Relaxed point defects in NiV2O6 (Pbcn)

Each is one defect in a periodic cell, named by the atoms that it adds and removes. Nearby atoms may have rearranged, and its site needn't be the most stable one. Unless it was free, the lattice is the bulk crystal's, which may come from another functional.

One Ni vacancy (Ni15O96V32, net moment 28 μB), relaxed in r2SCAN+U:
143
Lattice="0 5.5309 -9.5758 0 0 19.1516 13.3807 0 0" pbc="T T T"
O 1.158 4.747 -7.652
O 9.943 4.812 -7.603
O 5.416 4.94 -7.474
V 4.518 4.542 -6.02
V 8.86 4.533 -5.956
Ni 0 4.66 -6.044
O 5.594 3.476 -5.241
O 10.063 3.497 -5.222
O 1.3 3.349 -5.096
O 7.96 4.95 -4.496
O 3.396 4.796 -4.356
O 12.265 4.817 -4.32
Ni 6.685 3.676 -3.596
V 2.156 3.76 -3.628
V 11.203 3.764 -3.564
O 5.605 2.102 -2.854
O 1.1 4.83 -2.875
O 10.076 2.027 -2.842
O 9.972 4.798 -2.839
O 1.31 2.175 -2.693
O 5.406 4.963 -2.683
O 12.075 3.346 -2.102
O 3.315 3.532 -1.972
O 7.767 3.466 -1.942
V 2.158 1.747 -1.196
V 11.222 1.762 -1.16
Ni 6.694 1.886 -1.195
V 4.516 4.537 -1.224
V 8.833 4.551 -1.177
Ni 13.375 4.623 -1.205
O 1.195 0.633 -0.549
O 5.59 3.465 -0.464
O 10.035 3.53 -0.455
O 9.953 0.716 -0.433
O 5.423 0.601 -0.288
O 1.302 3.345 -0.297
O 11.995 2.23 0.259
O 7.953 4.956 0.287
O 3.314 2.031 0.437
O 3.416 4.792 0.445
O 7.784 2.075 0.458
O 12.268 4.827 0.471
V 4.527 0.995 1.168
V 8.854 0.995 1.226
V 2.158 3.745 1.173
Ni 6.69 3.657 1.197
V 11.222 3.745 1.221
O 5.597 2.075 1.936
O 1.112 4.827 1.923
O 9.965 4.792 1.949
O 10.066 2.031 1.957
O 1.386 2.23 2.135
O 5.428 4.956 2.107
O 7.958 0.601 2.682
O 12.079 3.345 2.691
O 3.428 0.716 2.827
O 3.346 3.53 2.849
O 12.186 0.633 2.943
O 7.791 3.465 2.858
V 11.223 1.747 3.59
V 2.159 1.762 3.554
Ni 6.687 1.886 3.589
V 8.865 4.537 3.618
Ni 0.006 4.623 3.599
V 4.548 4.551 3.571
O 1.088 0.688 4.3
O 5.613 3.466 4.336
O 9.926 0.728 4.364
O 10.065 3.532 4.366
O 5.411 0.597 4.503
O 1.305 3.346 4.496
O 12.071 2.175 5.087
O 7.975 4.963 5.077
O 3.305 2.027 5.236
O 7.776 2.102 5.248
O 3.409 4.798 5.233
O 12.281 4.83 5.269
Ni 13.371 0.891 5.967
V 4.534 1.006 5.963
V 8.856 1.02 5.983
Ni 6.696 3.676 5.99
V 2.178 3.764 5.958
V 11.225 3.76 6.022
O 10.072 2.033 6.737
O 5.591 2.088 6.718
O 1.116 4.817 6.714
O 9.985 4.796 6.75
O 1.297 2.165 6.886
O 5.421 4.95 6.89
O 7.974 0.597 7.456
O 12.081 3.349 7.49
O 3.407 0.739 7.626
O 12.263 0.687 7.648
O 3.317 3.497 7.615
O 7.787 3.476 7.635
V 4.521 4.533 8.35
V 2.149 1.759 8.353
V 11.214 1.757 8.41
Ni 6.702 1.886 8.37
V 8.863 4.542 8.414
Ni 0 4.66 8.438
O 1.104 0.673 9.098
O 9.966 0.731 9.126
O 5.604 3.464 9.112
O 10.055 3.485 9.135
O 5.416 0.602 9.284
O 1.303 3.33 9.263
O 12.075 2.146 9.873
O 7.965 4.94 9.867
O 3.304 2.012 10.013
O 7.793 2.077 10.041
O 12.223 4.747 10.046
O 3.437 4.812 9.997
V 4.536 0.993 10.738
V 2.182 3.752 10.738
Ni 0 0.877 10.773
V 8.845 0.993 10.808
Ni 6.69 3.653 10.773
V 11.199 3.752 10.808
O 10.077 2.012 11.532
O 5.588 2.077 11.505
O 1.306 2.146 11.673
O 7.965 0.602 12.262
O 12.078 3.33 12.282
O 3.415 0.731 12.419
O 12.276 0.673 12.448
O 3.326 3.485 12.41
O 7.777 3.464 12.433
V 2.167 1.757 13.136
V 11.232 1.759 13.193
Ni 6.678 1.886 13.175
O 1.118 0.687 13.898
O 9.974 0.739 13.919
O 5.406 0.597 14.089
O 12.084 2.165 14.66
O 3.309 2.033 14.808
O 7.789 2.088 14.828
Ni 0.009 0.891 15.578
V 4.524 1.02 15.563
V 8.846 1.006 15.582
O 7.97 0.597 17.042
O 3.455 0.728 17.181
O 12.292 0.688 17.246
